Relaxed surfaces of CuCo3Al4 (Im-3m)

Miller indices refer to the conventional cell with roughly a = 5.7 Å. A slab's termination, or an adsorbate's site, needn't be the most stable one. Unless it was free, the lattice is the bulk crystal's, which may come from another functional.

A (110) slab (12 Al, 9 Co and 3 Cu atoms, net moment 5.8 μB), relaxed in r2SCAN with the first 8 atoms held:
24
Lattice="4.9652 0 0 -1.6551 4.6813 0 0 0 24.2752" pbc="T T F"
Cu 0 0 11.124
Al 2.483 0 11.124
Al -0.828 2.341 11.124
Co 1.655 2.341 11.124
Al 0.828 1.17 13.151
Co 3.31 1.17 13.151
Co 0 3.511 13.151
Al 2.483 3.511 13.151
Cu 1.655 2.341 6.994
Co 0 0 7.115
Al 2.483 0 7.072
Al -0.828 2.341 7.072
Al 0.845 1.195 9.066
Co 3.326 1.159 9.14
Co -0.016 3.522 9.14
Al 2.465 3.487 9.066
Co 0 0 15.125
Al 2.483 0 15.173
Al -0.828 2.341 15.173
Cu 1.655 2.341 15.199
Co 3.303 1.176 17.126
Co 0.007 3.506 17.126
Al 0.808 1.142 17.274
Al 2.502 3.539 17.274

A (211) slab (20 Al, 15 Co and 5 Cu atoms, net moment 9.3 μB), relaxed in r2SCAN:
40
Lattice="4.9652 0 0 0 8.1082 0 0 0 25.8432" pbc="T T F"
Al 2.35 2.098 7.124
Co 4.812 2.019 7.22
Al 0.818 4.099 8.145
Cu 3.277 0.027 8.153
Al 0.804 8.103 8.219
Co 3.265 3.993 8.334
Al 4.095 6.093 9.324
Co 1.631 6.091 9.377
Co 1.585 2.02 9.498
Al 4.067 1.998 9.464
Cu 4.954 4.072 10.54
Al 2.47 8.091 10.529
Al 2.463 4.059 10.591
Co 4.956 8.088 10.585
Al 0.829 6.069 11.733
Co 3.316 6.099 11.74
Al 0.808 2.03 11.766
Co 3.295 1.99 11.766
Co 1.655 4.056 12.922
Al 4.138 4.056 12.922
Cu 1.655 8.096 12.922
Al 4.138 8.092 12.922
Co 0.015 1.99 14.077
Al 2.502 2.03 14.077
Al 2.481 6.069 14.11
Co 4.96 6.099 14.104
Al 0.847 4.059 15.252
Cu 3.321 4.072 15.303
Al 0.84 8.091 15.314
Co 3.319 8.088 15.258
Co 1.725 2.02 16.345
Al 4.208 1.998 16.379
Co 1.679 6.091 16.466
Al 4.18 6.093 16.519
Co 0.045 3.993 17.509
Al 2.506 8.103 17.624
Cu 0.034 0.027 17.69
Al 2.492 4.099 17.698
Co 3.463 2.019 18.624
Al 0.96 2.098 18.719

A (321) slab (28 Al, 21 Co and 7 Cu atoms, net moment 8.7 μB), relaxed in r2SCAN with the first 24 atoms held:
56
Lattice="4.9652 0 0 -1.6551 12.3855 0 0 0 25.6323" pbc="T T F"
Al 0.828 0.442 10.901
Co 3.31 0.442 10.901
Co 0 6.635 10.901
Al 2.483 6.635 10.901
Al 0.828 4.423 11.667
Co 3.31 4.423 11.667
Cu 0 10.616 11.667
Al 2.483 10.616 11.667
Co 1.655 2.212 12.433
Al 4.138 2.212 12.433
Al 0.828 8.404 12.433
Co 3.31 8.404 12.433
Co 0 0 13.199
Al 2.483 0 13.199
Al -0.828 6.193 13.199
Cu 1.655 6.193 13.199
Co 0 3.981 13.965
Al 2.483 3.981 13.965
Al -0.828 10.174 13.965
Co 1.655 10.174 13.965
Al 0.828 1.769 14.732
Cu 3.31 1.769 14.732
Co 0 7.962 14.732
Al 2.483 7.962 14.732
Cu 1.471 11.454 7.124
Al -0.944 11.447 7.185
Al 2.415 9.289 7.821
Co -0.066 9.263 7.9
Al 4.076 0.828 8.544
Cu 3.263 7.07 8.53
Co 1.594 0.829 8.641
Al 0.794 7.068 8.562
Al 4.104 4.892 9.32
Co 1.622 4.925 9.421
Al 0.786 11.033 9.382
Co 3.258 11.022 9.473
Cu 0.065 2.672 9.975
Al 2.51 2.673 10.053
Al -0.878 8.813 10.117
Co 1.612 8.835 10.179
Co 0.019 11.922 15.429
Co 3.325 5.746 15.497
Al 2.505 11.946 15.494
Al 0.841 5.717 15.656
Co 1.696 3.479 16.194
Cu 3.373 9.73 16.249
Al 0.869 9.752 16.215
Al 4.171 3.584 16.373
Co 0.016 1.306 16.957
Co 1.674 7.599 16.977
Al 2.479 1.333 17.143
Al -0.805 7.43 17.105
Co 1.658 11.494 17.688
Al -0.796 11.57 17.866
Co 0.152 9.325 18.396
Al 2.577 9.323 18.57
